Relaxed point defects in ZnAsCaSr2GaO4 (P4/nmm)

Each is one defect in a periodic cell, named by the atoms that it adds and removes. Nearby atoms may have rearranged, and its site needn't be the most stable one. Unless it was free, the lattice is the bulk crystal's, which may come from another functional.

O in place of one Sr atom (As10Ca10Ga10O41Sr19Zn10, charge -2), loosely relaxed in r2SCAN:
100
Lattice="7.6882 -3.8441 0 3.8441 7.6882 0 0 0 20.947" pbc="T T T"
Zn 4.802 -0.967 0.041
Zn 2.88 4.799 0.041
Zn 6.727 -2.885 0.061
Zn 8.647 -0.972 0.064
Zn 2.869 0.955 0.058
Zn 6.724 0.953 0.06
Zn 4.793 2.879 0.058
Zn 8.651 2.878 0.058
Zn 6.721 4.806 0.06
Zn 4.797 6.726 0.063
As 0.953 0.954 1.694
As 4.797 0.952 1.676
As 8.648 0.958 1.682
As 4.794 4.797 1.685
As 8.643 4.801 1.68
Ca 2.88 -0.965 3.16
Ca 6.715 -0.97 3.161
Ca 2.877 2.878 3.168
Ca 6.718 2.877 3.165
Ca 10.56 2.876 3.168
O 6.714 -2.892 4.616
O 4.797 -0.966 4.622
O 8.638 -0.971 4.603
O 2.88 0.956 4.612
O 6.714 0.952 4.599
O 4.798 2.881 4.626
O 8.637 2.873 4.626
O 2.874 4.799 4.627
O 6.723 4.801 4.596
O 4.799 6.724 4.602
Ga 8.632 0.947 4.929
Ga 0.954 0.955 4.927
Ga 4.799 0.956 4.936
Ga 4.805 4.806 4.929
Ga 8.637 4.799 4.937
Sr 2.885 -0.963 6.637
Sr 6.708 -0.976 6.636
Sr 2.893 2.888 6.64
Sr 10.54 2.861 6.63
Sr 6.717 2.877 6.653
O 8.615 0.933 6.823
O 0.954 0.954 6.82
O 4.806 0.951 6.834
O 4.824 4.824 6.821
O 8.628 4.801 6.835
O 10.492 2.814 9.127
O 2.977 2.979 9.127
O 6.72 -0.998 9.176
O 2.865 -0.93 9.179
Sr 0.917 0.928 9.217
Sr 8.644 0.887 9.248
O 6.728 2.877 9.173
Sr 4.811 4.835 9.244
Sr 4.79 0.955 9.285
Sr 8.632 4.802 9.281
O 1.476 1.466 11.543
O 0.443 0.448 11.59
O 8.576 0.939 11.743
O 4.824 1.037 11.747
Sr 6.718 2.878 11.745
O 8.622 4.717 11.744
O 4.866 4.821 11.743
Sr 6.849 -1.091 11.781
Sr 2.752 -0.846 11.788
Sr 10.336 2.719 11.756
Sr 3.109 3.038 11.752
O 3.05 -1.091 14.118
O 6.557 -0.842 14.112
O 10.38 2.678 14.129
O 6.725 2.877 14.142
O 3.068 3.077 14.128
Sr 4.758 0.965 14.32
Sr 8.686 4.787 14.318
Sr 8.617 0.861 14.361
Sr 4.832 4.896 14.358
Ga 6.735 -1.006 15.963
Ga 2.873 -0.931 15.969
Ga 2.87 2.868 15.97
Ga 6.726 2.878 16.027
Ga 10.579 2.885 15.971
O 6.666 -2.903 16.396
O 4.805 -0.967 16.442
O 8.642 -0.918 16.387
O 6.722 0.949 16.396
O 2.939 0.969 16.398
O 4.816 2.886 16.429
O 8.634 2.87 16.431
O 6.728 4.805 16.399
O 4.808 6.673 16.388
O 2.881 4.799 16.46
Ca 0.959 0.956 17.622
Ca 4.821 0.949 17.79
Ca 8.649 0.961 17.798
Ca 4.799 4.794 17.8
Ca 8.629 4.807 17.792
As 2.869 -0.962 19.417
As 6.735 -0.971 19.416
As 2.87 2.869 19.414
As 6.72 2.878 19.425
As 10.576 2.893 19.416

O in place of one Sr atom (As10Ca10Ga10O41Sr19Zn10, charge -4), loosely relaxed in r2SCAN:
100
Lattice="7.6882 -3.8441 0 3.8441 7.6882 0 0 0 20.947" pbc="T T T"
Zn 2.875 4.783 0.04
Zn 6.725 -2.901 0.06
Zn 4.799 -0.983 0.055
Zn 8.643 -0.988 0.065
Zn 2.872 0.939 0.075
Zn 6.723 0.933 0.063
Zn 4.787 2.857 0.061
Zn 8.645 2.858 0.058
Zn 6.717 4.786 0.06
Zn 4.79 6.712 0.068
As 0.951 0.94 1.692
As 4.805 0.937 1.686
As 8.652 0.937 1.676
As 4.792 4.779 1.676
As 8.646 4.779 1.676
Ca 2.887 -0.983 3.19
Ca 6.722 -1 3.208
Ca 2.89 2.866 3.22
Ca 6.726 2.851 3.2
Ca 10.565 2.853 3.207
O 6.721 -2.923 4.623
O 4.803 -1.005 4.607
O 8.647 -0.99 4.582
O 2.894 0.934 4.59
O 6.725 0.928 4.58
O 8.642 2.836 4.602
O 4.811 2.866 4.633
O 2.885 4.786 4.636
O 6.728 4.778 4.559
O 4.81 6.714 4.574
Ga 4.812 0.927 4.946
Ga 0.969 0.942 4.962
Ga 8.64 0.917 4.983
Ga 4.819 4.798 4.954
Ga 8.636 4.759 4.957
Sr 2.904 -0.979 6.715
Sr 6.693 -1.005 6.735
Sr 10.562 2.845 6.706
Sr 6.704 2.852 6.74
O 0.978 0.93 6.83
O 4.825 0.907 6.811
Sr 2.941 2.86 6.751
O 8.606 4.724 6.826
O 4.864 4.856 6.821
O 8.625 0.919 6.857
O 6.269 -1.082 9.046
O 3.514 2.883 8.996
O 10.545 2.818 9.144
O 2.889 -1.011 9.161
O 6.78 2.879 9.186
Sr 0.928 0.853 9.309
Sr 4.828 0.89 9.301
Sr 4.849 4.818 9.3
Sr 8.588 4.782 9.314
Sr 8.651 1.073 9.365
O 8.759 -0.957 10.314
Sr 6.907 -1.133 11.683
O 0.881 0.441 11.65
Sr 2.926 2.829 11.658
Sr 2.812 -0.937 11.782
O 4.707 0.976 11.783
Sr 10.561 2.839 11.794
Sr 6.7 2.895 11.762
O 8.658 4.74 11.784
O 4.812 4.754 11.789
O 8.505 1.312 11.929
O 6.554 -0.828 14.123
O 3 3.055 14.121
O 3.061 -1.162 14.157
O 10.403 2.692 14.181
O 6.665 2.911 14.179
Sr 4.736 0.945 14.266
Sr 8.601 0.932 14.289
Sr 8.717 4.783 14.268
Sr 4.783 4.859 14.289
Ga 2.863 -0.959 15.979
Ga 6.73 -1.003 15.957
Ga 2.829 2.859 15.951
Ga 6.696 2.886 16.041
Ga 10.578 2.878 16
O 6.663 -2.905 16.434
O 8.622 -0.929 16.436
O 2.921 0.951 16.409
O 6.707 0.955 16.424
O 4.776 2.871 16.447
O 4.802 6.657 16.437
O 4.799 -0.977 16.471
O 8.62 2.876 16.45
O 2.861 4.788 16.489
O 6.703 4.794 16.478
Ca 0.952 0.944 17.633
Ca 4.806 0.94 17.77
Ca 8.629 0.964 17.78
Ca 4.773 4.769 17.795
Ca 8.619 4.801 17.786
As 2.863 -0.97 19.428
As 6.725 -0.985 19.419
As 2.865 2.844 19.419
As 6.712 2.861 19.427
As 10.567 2.877 19.415

O in place of one Ca atom (As10Ca9Ga10O41Sr20Zn10, charge -2), relaxed in r2SCAN:
100
Lattice="7.6882 -3.8441 0 3.8441 7.6882 0 0 0 20.947" pbc="T T T"
Zn 6.726 0.963 0.01
Zn 4.87 2.938 0.006
Zn 6.723 -2.643 0.139
Zn 5.037 6.74 0.146
Zn 8.584 2.862 0.228
Zn 2.905 4.738 0.217
As 4.785 0.996 1.621
As 8.599 0.893 1.742
As 1.005 1.015 1.651
As 4.89 4.797 1.716
As 8.637 4.873 1.718
Ca 10.582 2.895 3.134
Ca 2.901 -0.938 3.163
Ca 6.721 -0.943 3.168
Ca 2.899 2.891 3.156
Ca 6.733 2.886 3.162
O 6.738 -2.874 4.605
O 8.657 -0.954 4.64
O 4.814 -0.944 4.635
O 2.894 0.975 4.616
O 6.729 0.973 4.632
O 4.814 2.892 4.629
O 8.661 2.893 4.607
O 2.895 4.819 4.6
O 6.738 4.817 4.639
O 4.814 6.744 4.605
Ga 0.97 0.971 4.926
Ga 4.81 0.975 4.941
Ga 8.658 0.971 4.913
Ga 4.815 4.82 4.915
Ga 8.661 4.813 4.919
Sr 2.89 -0.954 6.619
Sr 6.738 -0.952 6.619
Sr 2.889 2.898 6.618
Sr 6.736 2.895 6.613
Sr 10.581 2.89 6.611
O 0.968 0.963 6.825
O 4.807 0.973 6.835
O 8.662 0.98 6.818
O 4.806 4.824 6.818
O 8.67 4.809 6.822
O 2.895 -0.956 9.16
O 6.736 -0.954 9.159
Sr 0.967 0.964 9.236
Sr 4.813 0.96 9.24
Sr 8.662 0.97 9.238
O 2.887 2.894 9.154
O 6.734 2.893 9.154
O 10.58 2.892 9.156
Sr 4.806 4.814 9.236
Sr 8.657 4.811 9.243
Sr 2.879 -0.951 11.728
Sr 6.75 -0.969 11.726
O 0.97 0.969 11.718
O 4.801 0.968 11.703
O 8.64 0.963 11.712
Sr 2.871 2.866 11.712
Sr 6.722 2.891 11.706
Sr 10.6 2.905 11.73
O 4.824 4.83 11.704
O 8.662 4.784 11.714
O 2.994 -1.026 14.095
O 6.649 -0.88 14.085
O 2.957 2.88 14.06
O 6.644 2.897 14.085
O 10.57 2.859 14.093
Sr 4.811 0.954 14.314
Sr 8.676 0.985 14.328
Sr 4.785 4.815 14.322
Sr 8.663 4.792 14.335
Sr 0.964 0.945 14.505
Ga 2.908 -0.959 16.014
Ga 6.739 -0.963 15.999
Ga 2.874 2.858 15.972
Ga 6.698 2.898 15.99
O 6.643 -2.87 16.13
O 8.645 -0.853 16.145
Ga 10.61 2.905 16.067
O 4.851 6.636 16.137
O 3.009 0.964 16.173
O 8.608 2.843 16.173
O 2.896 4.773 16.202
O 4.821 -0.975 16.441
O 6.675 0.978 16.371
O 4.807 2.943 16.418
O 6.777 4.798 16.409
Ca 8.702 0.97 17.682
Ca 8.78 4.711 17.726
Ca 4.744 4.934 17.722
Ca 4.763 0.983 17.755
O 10.34 2.67 18.152
As 2.901 -0.936 19.336
As 6.762 -0.915 19.339
As 6.834 2.909 19.394
As 2.938 2.998 19.372
As 10.641 2.962 19.896
Zn 4.805 -0.899 20.909
Zn 8.684 -0.927 20.889
Zn 2.897 1.034 20.871
Zn 6.812 4.844 20.939

O in place of one Zn atom (As10Ca10Ga10O41Sr20Zn9, charge -2), loosely relaxed in r2SCAN:
100
Lattice="7.6882 -3.8441 0 3.8441 7.6882 0 0 0 20.947" pbc="T T T"
Zn 6.662 -2.843 0.132
Zn 6.696 0.933 0.113
Zn 8.527 2.87 0.086
Zn 4.686 6.847 0.102
Zn 4.673 -0.81 0.369
As 4.848 4.811 1.471
As 8.704 0.928 1.618
As 1.019 0.987 1.656
As 8.629 4.78 1.75
As 4.82 1.066 1.803
Ca 2.873 -0.926 3.114
Ca 6.752 -0.945 3.129
Ca 2.899 2.899 3.111
Ca 6.753 2.885 3.149
Ca 10.602 2.915 3.115
O 4.816 -0.946 4.627
O 8.672 -0.94 4.621
O 2.892 0.98 4.635
O 4.822 2.913 4.635
O 8.673 2.896 4.638
O 2.91 4.826 4.582
O 6.729 4.822 4.623
O 4.817 6.741 4.617
O 6.739 -2.86 4.654
O 6.763 0.976 4.674
Ga 0.973 0.98 4.906
Ga 4.825 0.98 4.885
Ga 8.684 0.976 4.923
Ga 4.818 4.827 4.93
Ga 8.657 4.823 4.905
Sr 2.904 -0.936 6.578
Sr 6.737 -0.942 6.577
Sr 2.904 2.889 6.583
Sr 6.743 2.895 6.586
Sr 10.586 2.909 6.589
O 0.979 0.979 6.827
O 4.815 0.981 6.819
O 8.704 0.973 6.836
O 4.808 4.83 6.837
O 8.649 4.82 6.827
O 2.902 -0.947 9.187
O 6.747 -0.941 9.181
Sr 0.981 0.972 9.235
Sr 4.817 0.974 9.234
Sr 8.667 0.976 9.236
O 2.9 2.896 9.203
O 6.739 2.901 9.19
O 10.583 2.905 9.193
Sr 4.814 4.823 9.233
Sr 8.666 4.824 9.234
Sr 2.886 -0.936 11.718
Sr 6.745 -0.947 11.712
Sr 2.898 2.893 11.744
Sr 6.735 2.889 11.721
Sr 10.594 2.899 11.721
O 0.981 0.977 11.763
O 4.819 0.979 11.77
O 8.673 0.974 11.765
O 4.813 4.812 11.764
O 8.655 4.821 11.764
O 6.794 -0.954 14.105
O 2.879 -0.95 14.118
O 6.725 2.902 14.122
O 10.573 2.894 14.12
O 2.883 2.894 14.171
Sr 8.662 4.819 14.346
Sr 0.989 0.973 14.389
Sr 4.807 0.981 14.375
Sr 8.665 0.967 14.381
Sr 4.807 4.815 14.402
Ga 2.909 -0.952 16.034
Ga 6.749 -0.954 16.012
Ga 6.725 2.901 16.033
Ga 10.579 2.893 16.027
Ga 2.886 2.9 16.109
O 4.842 -0.958 16.214
O 6.743 -2.88 16.337
O 6.74 0.972 16.334
O 4.816 2.909 16.337
O 8.646 2.881 16.305
O 6.727 4.82 16.345
O 4.817 6.736 16.314
O 8.646 -0.948 16.369
O 2.895 0.957 16.36
O 2.882 4.836 16.361
Ca 4.844 1.013 17.814
Ca 8.665 4.757 17.759
Ca 0.938 0.93 17.898
Ca 8.629 0.96 17.864
Ca 4.79 4.921 17.928
O 5.412 6.843 19.224
As 3.425 -0.974 19.295
As 2.822 2.829 19.269
As 6.616 2.851 19.403
As 10.332 2.951 19.416
As 6.607 -0.966 19.462
Zn 2.871 4.781 20.846
Zn 8.738 -1.093 20.932
Zn 4.601 2.7 20.926
Zn 6.821 4.827 20.904

O in place of one Zn atom (As10Ca10Ga10O41Sr20Zn9, charge -4), relaxed in r2SCAN:
100
Lattice="7.6882 -3.8441 0 3.8441 7.6882 0 0 0 20.947" pbc="T T T"
Zn 6.762 0.881 0.052
Zn 1.43 -0.548 0.335
As 8.787 0.883 1.506
As 8.774 4.802 1.491
As 4.836 4.869 1.512
As 4.832 0.961 1.647
As 1.089 1.008 2.226
Ca 6.793 -0.956 3.114
Ca 3.002 2.895 3.142
Ca 6.81 2.864 3.061
Ca 10.658 2.888 3.121
Ca 2.994 -0.956 3.159
O 6.814 0.967 4.61
O 4.915 2.887 4.609
O 8.717 2.862 4.57
O 6.821 4.777 4.572
O 4.894 -0.976 4.66
Ga 1.054 0.95 4.728
O 2.968 4.803 4.651
O 6.739 -2.912 4.755
O 8.722 -0.9 4.767
O 3.046 0.967 4.821
O 4.912 6.646 4.778
Ga 4.927 0.957 4.958
Ga 8.732 0.981 4.962
Ga 4.896 4.768 4.96
Ga 8.7 4.783 4.956
Sr 6.831 -1.008 6.561
Sr 2.931 -0.932 6.581
Sr 2.922 2.845 6.577
Sr 6.799 2.869 6.616
Sr 10.682 2.907 6.567
O 1.024 0.954 6.811
O 4.988 0.965 6.88
O 8.721 1.041 6.876
O 4.903 4.714 6.877
O 8.639 4.767 6.87
O 2.927 -0.955 9.213
O 6.779 -0.984 9.219
Sr 4.852 0.944 9.247
Sr 0.997 0.959 9.219
Sr 8.695 0.97 9.248
O 2.913 2.875 9.217
O 6.773 2.876 9.233
O 10.635 2.88 9.22
Sr 4.826 4.792 9.247
Sr 8.683 4.804 9.246
Sr 6.746 -0.976 11.748
Sr 2.883 -0.949 11.742
Sr 2.882 2.864 11.75
Sr 6.739 2.883 11.733
O 0.962 0.963 11.757
O 4.808 0.952 11.766
O 8.655 0.956 11.768
Sr 10.595 2.891 11.754
O 4.797 4.811 11.761
O 8.653 4.805 11.765
O 2.831 -0.955 14.12
O 6.711 -0.979 14.131
O 2.851 2.858 14.133
O 6.666 2.895 14.085
O 10.557 2.921 14.142
Sr 4.766 0.954 14.396
Sr 8.636 0.955 14.397
Sr 4.756 4.819 14.4
Sr 8.635 4.808 14.394
Sr 0.925 0.964 14.46
Ga 6.677 2.882 15.996
Ga 2.835 -0.955 16.053
Ga 6.686 -0.96 16.078
Ga 2.846 2.883 16.084
Ga 10.528 2.892 16.107
O 8.579 2.884 16.236
O 2.842 4.807 16.226
O 6.673 -2.874 16.338
O 4.752 -0.964 16.26
O 8.609 -0.959 16.324
O 2.847 0.962 16.316
O 6.676 0.97 16.253
O 4.778 2.891 16.301
O 6.68 4.798 16.287
O 4.773 6.729 16.33
Ca 8.58 0.942 17.812
Ca 4.716 0.975 17.845
Ca 8.564 4.804 17.808
Ca 4.788 4.823 17.85
Ca 0.922 0.958 18.05
As 10.405 2.799 19.056
As 6.591 -0.786 19.179
As 2.932 2.937 19.193
As 2.862 -1.014 19.253
As 6.668 2.822 19.366
O 0.694 0.966 20.375
Zn 6.48 -2.864 20.485
Zn 3.029 4.907 20.75
Zn 8.873 -1.107 20.92
Zn 4.658 -0.794 20.87
Zn 4.656 2.743 20.921
Zn 8.661 2.819 20.869
Zn 6.736 4.795 20.869

O in place of one Zn atom (As10Ca10Ga10O41Sr20Zn9, charge -3, atomic moments summing to 0.6 μB), relaxed in r2SCAN:
100
Lattice="7.6882 -3.8441 0 3.8441 7.6882 0 0 0 20.947" pbc="T T T"
Zn 6.806 0.833 0.01
Zn 4.695 2.73 0.008
Zn 1.337 -0.601 0.28
Zn 1.389 2.522 0.267
As 8.786 0.874 1.507
As 8.782 4.81 1.492
As 4.834 4.863 1.502
As 4.89 0.955 1.659
As 1.126 0.963 2.21
Ca 6.818 -0.957 3.142
Ca 6.825 2.868 3.094
Ca 10.664 2.887 3.143
Ca 3.021 -0.963 3.17
Ca 3.024 2.889 3.19
O 6.828 0.973 4.622
O 4.931 2.897 4.62
O 8.731 2.874 4.58
O 6.832 4.788 4.577
O 6.761 -2.9 4.726
O 4.91 -0.968 4.661
O 8.739 -0.898 4.744
O 2.982 4.813 4.651
O 4.92 6.669 4.739
Ga 1.065 0.964 4.778
O 3.051 0.977 4.805
Ga 4.938 0.964 4.969
Ga 8.744 0.988 4.97
Ga 4.909 4.787 4.97
Ga 8.717 4.794 4.966
Sr 6.837 -0.992 6.587
Sr 2.944 -0.928 6.597
Sr 2.938 2.861 6.6
Sr 6.807 2.881 6.636
Sr 10.684 2.914 6.587
O 1.033 0.961 6.807
O 4.984 0.972 6.883
O 8.735 1.038 6.877
O 4.911 4.75 6.876
O 8.665 4.779 6.87
O 6.776 -0.974 9.215
O 2.928 -0.94 9.206
Sr 0.99 0.966 9.221
Sr 4.853 0.954 9.249
Sr 8.689 0.974 9.249
O 2.916 2.883 9.207
O 6.773 2.884 9.225
O 10.636 2.886 9.214
Sr 4.837 4.801 9.247
Sr 8.68 4.807 9.244
Sr 2.875 -0.951 11.729
Sr 6.74 -0.968 11.739
Sr 2.877 2.873 11.729
Sr 6.734 2.886 11.722
Sr 10.582 2.894 11.739
O 0.954 0.965 11.756
O 4.792 0.952 11.764
O 8.647 0.958 11.764
O 4.787 4.812 11.758
O 8.646 4.81 11.76
O 2.801 -0.955 14.112
O 6.697 -0.977 14.121
O 2.837 2.864 14.113
O 6.649 2.897 14.077
O 10.549 2.905 14.13
Sr 0.906 0.961 14.432
Sr 4.759 0.95 14.369
Sr 8.615 0.96 14.371
Sr 4.75 4.818 14.375
Sr 8.617 4.808 14.368
Ga 2.812 -0.956 16.037
Ga 2.829 2.88 16.039
Ga 6.663 2.882 15.981
Ga 6.666 -0.959 16.058
Ga 10.516 2.89 16.075
O 4.728 -0.963 16.244
O 8.569 2.881 16.238
O 6.657 -2.875 16.328
O 8.596 -0.959 16.322
O 2.824 0.966 16.315
O 6.661 0.971 16.254
O 4.756 2.889 16.308
O 2.828 4.8 16.254
O 6.657 4.796 16.289
O 4.753 6.729 16.349
Ca 8.574 0.933 17.792
Ca 4.697 0.982 17.809
Ca 4.763 4.81 17.831
Ca 8.546 4.807 17.776
Ca 0.907 0.976 18.003
As 6.548 -0.79 19.139
As 10.384 2.81 19.082
As 2.861 -1.003 19.267
As 2.926 2.907 19.276
As 6.681 2.815 19.374
O 0.67 0.965 20.321
Zn 6.463 -2.821 20.466
Zn 3.007 4.893 20.755
Zn 4.654 -0.773 20.889
Zn 8.669 2.822 20.905
Zn 6.749 4.792 20.864

O in place of one Ga atom (As10Ca10Ga9O41Sr20Zn10, charge -3), loosely relaxed in r2SCAN:
100
Lattice="7.6882 -3.8441 0 3.8441 7.6882 0 0 0 20.947" pbc="T T T"
Zn 4.807 -0.962 0.006
Zn 6.691 0.963 0.013
Zn 8.654 2.845 0.023
Zn 4.808 2.92 0.014
Zn 2.887 4.805 0.009
Zn 6.774 4.802 0.014
As 0.962 0.957 0.902
As 8.645 0.896 1.562
As 4.734 0.961 1.557
As 8.721 4.807 1.564
As 4.819 4.863 1.56
O 0.967 0.961 2.684
Ca 6.726 2.877 3.214
Ca 6.893 -1.163 3.388
Ca 2.718 -0.77 3.388
Ca 2.685 2.708 3.386
Ca 10.769 3.044 3.387
O 4.804 -0.967 4.615
O 6.702 0.976 4.55
O 4.828 2.901 4.559
O 8.624 2.853 4.555
O 2.883 4.798 4.612
O 6.751 4.779 4.552
O 6.578 -2.914 4.773
O 8.625 -0.819 4.776
O 3.032 0.98 4.777
O 4.83 6.573 4.773
Ga 4.87 0.936 5.014
Ga 8.667 1.02 5.012
Ga 4.787 4.736 5.013
Ga 8.585 4.818 5.013
Sr 6.888 -1.137 6.583
Sr 2.719 -0.801 6.586
Sr 2.713 2.718 6.587
Sr 10.738 3.037 6.582
Sr 6.729 2.879 6.68
O 4.913 0.984 6.917
O 8.615 1.059 6.916
O 4.836 4.694 6.917
O 8.544 4.771 6.917
O 0.961 0.955 7.171
Sr 4.828 0.925 9.247
Sr 8.683 0.976 9.242
Sr 4.773 4.783 9.245
Sr 8.628 4.835 9.244
O 2.909 -0.957 9.324
O 6.703 -0.969 9.317
O 2.88 2.897 9.326
O 6.73 2.878 9.301
O 10.571 2.853 9.321
Sr 0.954 0.955 9.406
Sr 2.878 -0.981 11.749
Sr 6.728 -0.949 11.741
Sr 6.727 2.881 11.732
Sr 10.557 2.883 11.746
O 4.815 0.955 11.849
O 8.65 0.968 11.845
Sr 2.898 2.881 11.752
O 4.806 4.794 11.848
O 8.646 4.804 11.848
O 0.969 0.961 11.932
O 6.732 2.884 14.138
O 2.883 -0.962 14.161
O 6.736 -0.961 14.159
O 2.887 2.88 14.161
O 10.576 2.887 14.16
Sr 8.656 0.961 14.348
Sr 4.806 4.808 14.349
Sr 8.656 4.804 14.349
Sr 0.968 0.96 14.377
Sr 4.803 0.959 14.352
Ga 6.733 2.884 16.025
Ga 2.891 -0.96 16.054
Ga 6.73 -0.961 16.052
Ga 2.888 2.887 16.054
Ga 10.576 2.881 16.052
O 4.811 -0.961 16.324
O 6.731 0.969 16.33
O 4.818 2.885 16.335
O 8.647 2.883 16.336
O 2.888 4.806 16.321
O 6.734 4.799 16.332
O 6.734 -2.886 16.359
O 8.65 -0.961 16.364
O 2.887 0.965 16.36
O 4.813 6.729 16.365
Ca 0.967 0.962 17.817
Ca 4.816 0.975 17.784
Ca 8.639 0.969 17.786
Ca 4.826 4.8 17.785
Ca 8.65 4.792 17.785
As 2.945 -1.02 19.194
As 6.674 -0.911 19.196
As 10.526 2.825 19.2
As 2.941 2.948 19.192
As 6.734 2.888 19.319
Zn 6.554 -2.896 20.702
Zn 8.643 -0.79 20.702
Zn 3.055 0.978 20.693
Zn 4.827 6.549 20.704

As in place of one O atom (As11Ca10Ga10O39Sr20Zn10, charge -1), loosely relaxed in r2SCAN:
100
Lattice="7.6882 -3.8441 0 3.8441 7.6882 0 0 0 20.947" pbc="T T T"
Zn 6.734 -2.885 0.016
Zn 4.808 -0.963 0.004
Zn 8.649 -0.962 0.016
Zn 2.884 0.964 0.013
Zn 6.731 0.96 0.007
Zn 4.807 2.881 0.006
Zn 8.653 2.885 0.005
Zn 2.886 4.806 -0.001
Zn 6.727 4.803 0.006
Zn 4.811 6.728 0.016
As 0.966 0.961 1.624
As 4.812 0.958 1.61
As 8.655 0.965 1.61
As 4.804 4.8 1.608
As 8.647 4.805 1.611
Ca 2.895 -0.965 3.12
Ca 6.719 -0.957 3.122
Ca 2.89 2.892 3.122
Ca 6.729 2.883 3.136
Ca 10.569 2.871 3.122
O 6.722 -2.89 4.514
O 8.646 -0.955 4.519
O 2.892 0.965 4.517
O 4.814 6.719 4.522
O 4.807 -0.961 4.577
O 6.719 0.962 4.551
O 4.808 2.895 4.556
O 8.651 2.87 4.556
O 2.886 4.804 4.575
O 6.741 4.804 4.55
Ga 0.962 0.96 4.834
Ga 4.802 0.971 4.89
Ga 8.641 0.952 4.891
Ga 4.818 4.811 4.891
Ga 8.658 4.794 4.888
Sr 2.911 -0.979 6.575
Sr 6.707 -0.946 6.58
Sr 2.903 2.903 6.579
Sr 6.732 2.883 6.63
Sr 10.556 2.858 6.577
O 0.961 0.965 6.704
O 8.631 0.939 6.781
O 4.788 0.984 6.779
O 4.832 4.826 6.78
O 8.673 4.784 6.779
Sr 0.981 0.929 9.04
O 2.953 -1.009 9.08
O 6.644 -0.893 9.08
O 10.519 2.813 9.078
O 6.731 2.888 9.136
O 2.947 2.962 9.08
Sr 8.641 0.901 9.219
Sr 4.761 0.977 9.214
Sr 4.825 4.849 9.213
Sr 8.703 4.789 9.214
Sr 2.968 -1.125 11.702
Sr 6.644 -0.798 11.698
Sr 10.408 2.796 11.698
Sr 6.731 2.882 11.69
Sr 3.055 2.96 11.7
As 0.96 0.961 11.823
O 4.878 1.05 11.752
O 8.566 1.028 11.752
O 4.893 4.741 11.751
O 8.58 4.719 11.75
O 3.014 -1.044 14.18
O 6.603 -0.876 14.178
O 10.488 2.756 14.179
O 6.732 2.884 14.151
O 2.971 3.009 14.179
Sr 8.625 0.91 14.301
Sr 4.76 0.99 14.304
Sr 8.7 4.778 14.303
Sr 4.835 4.854 14.303
Sr 0.965 0.96 14.604
Ga 6.732 2.885 16.034
Ga 2.931 -0.989 16.059
Ga 6.686 -0.932 16.056
Ga 10.543 2.838 16.057
Ga 2.916 2.927 16.058
O 6.723 -2.895 16.37
O 8.641 -0.956 16.375
O 2.893 0.973 16.373
O 6.721 0.973 16.424
O 4.821 2.894 16.43
O 8.64 2.873 16.431
O 6.741 4.794 16.425
O 4.819 6.721 16.375
O 4.809 -0.96 16.516
O 2.886 4.805 16.513
Ca 0.964 0.961 17.842
Ca 4.808 0.982 17.83
Ca 8.631 0.96 17.829
Ca 4.829 4.806 17.83
Ca 8.654 4.785 17.83
As 2.883 -0.958 19.362
As 6.735 -0.968 19.364
As 2.878 2.881 19.361
As 6.728 2.881 19.367
As 10.583 2.89 19.361

As in place of one Sr atom (As11Ca10Ga10O40Sr19Zn10, charge +1), loosely relaxed in r2SCAN:
100
Lattice="7.6882 -3.8441 0 3.8441 7.6882 0 0 0 20.947" pbc="T T T"
As 0.956 0.966 1.593
As 4.806 0.97 1.593
As 8.644 0.966 1.592
As 4.805 4.804 1.591
As 8.644 4.803 1.591
Ca 2.89 -0.951 3.116
Ca 6.711 -0.933 3.142
Ca 2.886 2.912 3.14
Ca 6.734 2.887 3.148
Ca 10.559 2.884 3.121
O 2.885 0.976 4.538
O 6.708 -2.875 4.555
O 4.798 -0.941 4.624
O 8.64 -0.925 4.556
O 6.721 0.979 4.628
O 4.808 2.906 4.586
O 8.652 2.89 4.62
O 2.885 4.828 4.622
O 6.737 4.821 4.578
O 4.806 6.738 4.552
Ga 0.956 0.999 4.856
Ga 4.798 0.992 4.925
Ga 4.816 4.812 4.912
Ga 8.639 4.819 4.925
Ga 8.649 0.974 4.955
Sr 2.807 -0.858 6.534
Sr 10.679 2.93 6.523
Sr 6.688 -0.99 6.598
Sr 2.849 2.885 6.636
Sr 6.753 2.902 6.621
O 0.951 0.982 6.739
O 4.731 1.003 6.826
O 8.669 4.8 6.843
O 4.854 4.88 6.814
O 8.647 0.961 6.864
O 6.34 -0.79 9.205
Sr 8.489 0.534 9.218
Sr 4.738 1.108 9.22
O 6.764 2.959 9.203
O 3.069 3.203 9.21
Sr 8.903 4.711 9.224
Sr 4.899 4.781 9.221
O 2.369 -0.561 9.304
O 11.09 3.275 9.31
As 0.973 0.592 9.54
O 0.961 0.674 11.404
Sr 6.579 -0.94 11.693
O 8.66 0.91 11.709
Sr 2.961 2.886 11.678
Sr 6.786 2.864 11.709
O 8.649 4.8 11.722
Sr 2.92 -1.064 11.766
O 4.768 0.922 11.776
Sr 10.566 2.707 11.768
O 4.803 4.767 11.791
O 2.86 -0.967 14.135
O 6.744 -1.013 14.107
O 2.847 2.831 14.106
O 6.743 2.857 14.123
O 10.585 2.875 14.128
Sr 0.957 0.926 14.448
Sr 8.635 0.91 14.352
Sr 4.791 0.953 14.363
Sr 4.821 4.768 14.373
Sr 8.658 4.76 14.37
Ga 2.883 -0.986 16.047
Ga 6.721 -0.986 16.026
Ga 2.879 2.86 16.023
Ga 6.729 2.855 16.03
Ga 10.565 2.852 16.042
O 6.729 -2.907 16.341
O 4.804 -0.985 16.338
O 8.644 -0.991 16.345
O 2.873 0.939 16.349
O 6.728 0.933 16.332
O 4.801 2.859 16.331
O 2.88 4.777 16.33
O 6.725 4.781 16.341
O 8.65 2.86 16.352
O 4.8 6.709 16.355
Ca 0.956 0.944 17.841
Ca 4.803 0.944 17.812
Ca 8.645 0.937 17.814
Ca 4.803 4.782 17.817
Ca 8.649 4.784 17.82
As 2.883 -0.968 19.329
As 6.723 -0.968 19.325
As 2.88 2.872 19.325
As 6.725 2.872 19.317
As 10.567 2.871 19.326
Zn 6.721 -2.888 20.936
Zn 4.805 -0.96 20.939
Zn 8.645 -0.96 20.937
Zn 2.88 0.957 20.94
Zn 6.723 0.958 20.933
Zn 4.805 2.884 20.932
Zn 8.643 2.879 20.933
Zn 2.881 4.798 20.935
Zn 6.726 4.798 20.932
Zn 4.8 6.725 20.937
